Relaxed structures from a DFT study of a free-standing (210) film of 8 cation layers cut from antipolar orthorhombic (Pbca) HfO2; indexed on a 10.0 × 5.2 × 5.0 Å cell, bare

They can include metastable forms, forms that only their symmetry keeps from distorting, and reference structures, such as a clean host or a free molecule. Many lattices were held, and may come from another functional. Learned potentials proposed many of the starting structures, and made any amorphous part.

A film (32 Hf and 64 O atoms), relaxed in r2SCAN+rVV10:
96
Lattice="5.0416 0 0 0 14.4336 0 0 0 26.9" pbc="T T F"
O 4.559 0.884 7.005
O 0.001 3.706 6.988
O 3.014 8.099 7.006
O 2.532 10.923 6.988
O 2.433 3.51 7.062
O 0.1 10.727 7.062
Hf 1.261 5.235 7.4
Hf 1.272 12.452 7.399
Hf 1.151 1.922 7.453
O 0.512 7.158 7.522
Hf 1.382 9.139 7.453
O 2.02 14.374 7.522
O 3.102 5.632 8.204
O 4.472 12.849 8.204
Hf 3.786 0.273 8.74
Hf 3.754 3.694 8.655
Hf 3.789 7.49 8.741
Hf 3.82 10.911 8.655
O 2.517 1.984 9.084
O 0.016 9.2 9.084
O 0.019 2.04 9.18
O 0.582 4.807 9.168
O 2.514 9.257 9.18
O 1.951 12.023 9.168
O 2.526 7.106 10.501
O 0.008 14.322 10.5
O 3.144 4.315 10.562
O 0.009 6.995 10.619
O 4.431 11.532 10.562
O 2.525 14.212 10.618
Hf 1.303 1.583 10.844
Hf 1.23 8.8 10.844
Hf 1.309 5.364 11.007
Hf 1.225 12.58 11.007
O 0.656 3.414 11.499
O 1.877 10.631 11.499
O 3.174 1.901 11.818
O 4.401 9.118 11.819
Hf 3.773 7.191 12.325
Hf 3.803 14.408 12.324
Hf 3.815 3.72 12.459
Hf 3.761 10.937 12.459
O 0.654 0.943 12.714
O 0.021 5.531 12.695
O 1.88 8.16 12.714
O 2.513 12.748 12.695
O 2.549 5.438 12.766
O 5.026 12.655 12.766
O 2.506 3.305 14.134
O 0.029 10.522 14.133
O 3.176 0.583 14.185
O 5.034 3.212 14.204
O 4.401 7.8 14.185
O 2.543 10.429 14.204
Hf 1.241 5.023 14.441
Hf 1.294 12.24 14.441
Hf 1.282 1.552 14.575
Hf 1.253 8.769 14.576
O 1.881 6.843 15.082
O 0.654 14.059 15.081
O 4.399 5.329 15.401
O 3.178 12.546 15.401
Hf 3.747 3.38 15.893
Hf 3.831 10.597 15.893
Hf 3.753 7.16 16.056
Hf 3.825 14.377 16.056
O 0.005 1.748 16.281
O 1.912 4.429 16.337
O 2.531 8.965 16.281
O 0.624 11.645 16.337
O 2.529 1.638 16.399
O 0.006 8.855 16.399
O 4.474 3.937 17.732
O 5.038 6.703 17.72
O 3.105 11.153 17.732
O 2.54 13.92 17.72
O 2.539 6.76 17.816
O 5.039 13.977 17.815
Hf 1.266 1.254 18.159
Hf 1.302 5.05 18.245
Hf 1.27 8.47 18.159
Hf 1.235 12.266 18.244
O 1.954 3.111 18.695
O 0.584 10.328 18.696
O 4.543 1.586 19.378
Hf 3.906 6.822 19.447
O 3.036 8.803 19.378
Hf 3.673 14.038 19.447
Hf 3.795 3.509 19.5
Hf 3.784 10.726 19.5
O 2.623 5.233 19.838
O 4.956 12.45 19.838
O 2.041 0.644 19.894
O 0.014 5.037 19.912
O 0.497 7.86 19.895
O 2.523 12.254 19.911
